Relaxed structures: In0.5Ga0.5P/In0.1875Al0.25Ga0.5625As0.25P0.75 on GaAs(001)

Each layer is strained to the substrate's lattice, and an alloy is one quasirandom cell.

Bulk In0.1875Al0.25Ga0.5625As0.25P0.75, strained in its (001) plane (4 Al, 4 As, 9 Ga, 3 In and 12 P atoms), relaxed in r2SCAN+rVV10:
32
Lattice="7.9917 0 0 0 7.9917 0 0 0 11.006" pbc="T T T"
Al 0.025 4.015 0.687
Ga 3.967 4.007 0.716
In 0.051 7.968 0.652
Al 3.932 7.966 0.686
P 1.994 4.007 2.04
P 5.993 3.995 2.011
As 5.91 0.003 2.125
P 2.076 7.978 2.155
Al 1.982 2.038 3.401
Al 6.011 2.076 3.438
Ga 1.982 5.949 3.395
Ga 6.007 5.918 3.431
P 0.013 2.117 4.734
P 0.022 5.891 4.714
As 3.983 2.024 4.834
As 3.968 5.97 4.815
In 0.06 7.986 6.132
Ga 0.029 4.021 6.17
Ga 3.978 4.011 6.248
Ga 3.935 7.98 6.216
P 6.002 4.088 7.483
P 2.003 3.999 7.564
As 5.919 7.898 7.592
P 2.074 0.004 7.674
Ga 2.03 2.043 8.949
Ga 2.023 5.953 8.941
In 5.969 2.07 8.991
Ga 5.968 5.914 8.98
P 0.01 5.881 10.233
P 0.115 2.107 10.319
P 3.981 5.96 10.341
P 3.887 2.013 10.428

A superlattice of the two layers (8 Al, 7 As, 24 Ga, 16 In and 41 P atoms), relaxed in r2SCAN:
96
Lattice="7.9917 0 0 0 7.9917 0 0 0 33.5072" pbc="T T T"
Ga 7.979 4.015 0.585
In 7.965 7.984 0.622
Ga 4.002 4.003 0.699
Ga 4.023 7.976 0.669
P 1.97 4 1.914
P 2.097 0.006 2.008
P 6.014 4.076 1.982
P 5.895 7.904 2.1
Ga 5.966 5.951 3.445
In 2.028 2.036 3.494
In 5.97 2.033 3.494
In 2.02 5.965 3.489
P 7.87 5.993 4.834
P 4.113 5.885 4.932
P 0.003 1.991 4.973
P 4 2.111 5.069
Ga 4.038 4.04 6.419
In 7.954 4.036 6.426
In 7.944 7.945 6.432
In 4.033 7.955 6.415
P 2.109 4.108 7.785
P 5.883 4.003 7.901
P 1.996 7.881 7.9
P 5.984 0.006 8.017
Ga 2.035 5.958 9.244
In 2.029 2.033 9.253
Ga 5.95 2.037 9.27
Ga 5.957 5.968 9.255
P 7.989 5.886 10.506
P 7.878 2.114 10.619
P 3.998 5.997 10.617
P 4.099 1.992 10.729
Ga 4.025 4.032 11.964
Ga 7.942 4.041 11.977
Ga 4.033 7.952 12.005
In 7.954 7.958 11.969
P 2.004 4.004 13.203
P 2.091 0.001 13.332
P 5.964 4.109 13.347
P 5.899 7.873 13.456
In 2.041 2.05 14.793
In 5.947 2.028 14.806
In 2.032 5.95 14.802
Ga 5.943 5.955 14.841
P 7.896 5.884 16.183
P 0.002 2.109 16.261
P 4.073 5.974 16.323
P 3.99 2.002 16.403
Al 7.966 4.015 17.633
In 0.015 7.972 17.607
Ga 4.012 4.006 17.677
Al 3.972 7.97 17.665
P 1.989 4.005 18.947
P 5.997 3.995 19.014
As 5.917 0.003 19.132
P 2.071 7.981 19.078
Al 1.983 2.042 20.331
Ga 1.983 5.945 20.325
Al 6.017 2.078 20.426
Ga 6.013 5.916 20.418
P 0.031 2.119 21.693
P 0.038 5.89 21.674
As 3.973 2.024 21.788
As 3.958 5.968 21.77
Ga 0.042 4.02 23.128
In 0.069 7.987 23.089
Ga 3.975 4.01 23.203
Ga 3.929 7.98 23.17
P 6.005 4.085 24.435
P 2.007 3.998 24.525
As 5.92 7.896 24.543
P 2.077 0.004 24.635
Ga 2.033 2.043 25.906
In 5.972 2.069 25.949
Ga 5.972 5.909 25.934
Ga 2.026 5.952 25.897
P 0.018 5.879 27.189
P 0.122 2.108 27.276
P 3.98 5.959 27.296
P 3.886 2.015 27.385
In 0.06 7.967 28.614
Al 3.928 7.966 28.643
Al 0.038 4.014 28.65
Ga 3.959 4.008 28.681
P 1.995 4.007 30.029
P 5.998 3.993 29.95
As 5.909 0.002 30.064
P 2.082 7.976 30.124
Al 1.987 2.026 31.385
Al 6.015 2.076 31.369
Ga 6.01 5.914 31.36
Ga 1.986 5.959 31.386
P 7.982 2.096 32.687
P 7.986 5.906 32.672
As 4.017 2.017 32.789
As 4.005 5.966 32.776
